Relaxed structures: Fd-3m TiW(100) [bcc (100)] on Fm-3m NbN(100)

1 cell of TiW(100) on 2 of NbN(100), with [01-1] along [001]; the film is strained by −1.8% and −1.8% in the plane and +2.4% along its normal. The learned potential PET-MAD placed the film on the substrate, for up to three pairs of terminations. DFT then relaxed up to 6 Å on each side of the interface, with the rest of the substrate held and the rest of the film rigid, and the same atoms of each slab alone.

The interface (12 N, 12 Nb, 8 Ti and 8 W atoms), relaxed in r2SCAN+rVV10:
40
Lattice="3.1143 3.1143 0 -3.1143 3.1143 0 0 0 38.4" pbc="T T F"
N -3.106 3.116 6.987
N 0.008 3.116 6.987
Nb -1.551 1.558 7.263
Nb -1.551 4.672 7.263
Nb 0.001 0.001 9.185
Nb 0.001 3.116 9.185
N -1.556 1.559 9.373
N 1.558 1.559 9.373
N 0 0 11.539
Nb -1.557 1.557 11.539
Nb 1.557 1.557 11.539
N 0 3.114 11.539
N -1.56 1.745 13.641
Nb 2.896 3.101 13.68
N -1.617 4.491 13.704
Nb 0.154 3.135 13.759
Nb 1.435 4.579 15.756
N 0 0.037 15.928
Nb -1.501 4.663 15.884
N -0.065 2.979 15.963
N -1.596 4.616 18.013
N 1.514 4.616 17.956
Nb -0.042 3.056 18.227
Nb -0.047 6.173 18.201
Ti -1.606 4.611 20.056
W 1.511 4.612 20.095
W -0.047 3.055 21.644
Ti -0.047 6.169 21.634
W -1.605 4.611 23.241
Ti 1.508 4.611 23.249
Ti -0.049 3.052 24.88
W -0.049 6.167 24.883
Ti -1.607 4.607 26.467
W 1.508 4.607 26.467
W -0.048 3.049 28.069
Ti -0.05 6.165 28.105
W -1.605 4.606 29.7
Ti 1.508 4.604 29.713
W -0.044 6.167 31.093
Ti -0.051 3.048 31.352

The strained slab of Fd-3m TiW(100) [bcc (100)] alone (8 Ti and 8 W atoms), relaxed in r2SCAN+rVV10:
16
Lattice="3.1143 3.1143 0 -3.1143 3.1143 0 0 0 25.6" pbc="T T F"
Ti 1.555 1.564 7.191
W -1.557 1.567 7.432
Ti -0.001 0.008 8.756
W 0 3.123 8.797
Ti -1.557 1.566 10.367
W 1.557 1.566 10.38
W 0 0.009 12.037
Ti 0 3.124 12.022
W -1.557 1.567 13.605
Ti 1.556 1.567 13.605
Ti -0.001 0.01 15.244
W 0.001 3.123 15.207
W 1.558 1.565 16.838
Ti -1.557 1.564 16.851
W 0.005 0.012 18.231
Ti -0.002 3.121 18.491
